Relaxed point defects in MgHf3N4 (Pm-3m)

Each is one defect in a periodic cell, named by the atoms that it adds and removes. Nearby atoms may have rearranged, and its site needn't be the most stable one. Unless it was free, the lattice is the bulk crystal's, which may come from another functional.

One interstitial Ne atom (Hf24Mg8N32Ne), relaxed in r2SCAN with the lattice free:
65
Lattice="9.0218 -0.0075 0.0075 -0.0075 9.0218 0.0075 9.0218 9.0218 9.0368" pbc="T T T"
N 8.93 8.937 1.994
Hf 4.508 2.263 2.244
Hf 8.985 2.331 2.176
Hf 2.257 4.515 2.244
N 4.504 4.511 2.243
Hf 6.749 4.513 2.235
N 9.015 4.518 2.225
Hf 4.506 6.756 2.235
Hf 9.01 6.785 2.215
Hf 2.324 8.992 2.176
N 4.511 9.022 2.225
Hf 6.778 9.017 2.215
N 6.763 2.257 2.251
N 2.25 6.769 2.251
N 6.758 6.765 2.252
N 11.249 11.255 2.281
Ne 9.735 9.741 3.795
Mg 4.513 4.519 4.503
N 6.728 4.53 4.509
N 11.305 4.518 4.514
Mg 9.018 4.57 4.512
N 4.523 6.735 4.509
Hf 6.698 6.705 4.505
N 9.016 6.735 4.514
Hf 11.315 6.785 4.52
Mg 4.563 9.024 4.512
N 6.728 9.023 4.514
N 4.511 11.312 4.514
Hf 6.778 11.321 4.52
N 11.536 8.937 4.599
Hf 11.346 11.353 4.552
N 8.93 11.542 4.599
Mg 8.691 8.698 4.838
N 6.759 6.766 6.771
N 11.277 6.765 6.772
N 9.016 9.023 6.802
Hf 11.315 9.017 6.752
N 13.545 9.02 6.809
Hf 15.72 9.024 6.839
N 6.758 11.284 6.772
Hf 9.01 11.321 6.752
N 11.272 11.278 6.775
Hf 13.528 11.294 6.789
Hf 11.287 13.535 6.789
N 13.525 13.532 6.792
Hf 15.763 13.534 6.796
N 9.013 13.552 6.809
Hf 9.017 15.726 6.839
Hf 13.527 15.77 6.796
Mg 9.018 9.024 8.967
N 11.305 9.022 9.018
Mg 13.534 9.026 9.025
N 15.75 9.02 9.014
N 9.015 11.312 9.018
Hf 11.278 11.285 9.029
N 13.526 11.286 9.033
Hf 15.77 11.294 9.031
Mg 9.019 13.541 9.025
N 11.28 13.533 9.033
Mg 13.519 13.526 9.04
N 15.767 13.532 9.034
N 9.013 15.757 9.014
Hf 11.287 15.777 9.031
N 13.525 15.773 9.034
Hf 15.763 15.77 9.032
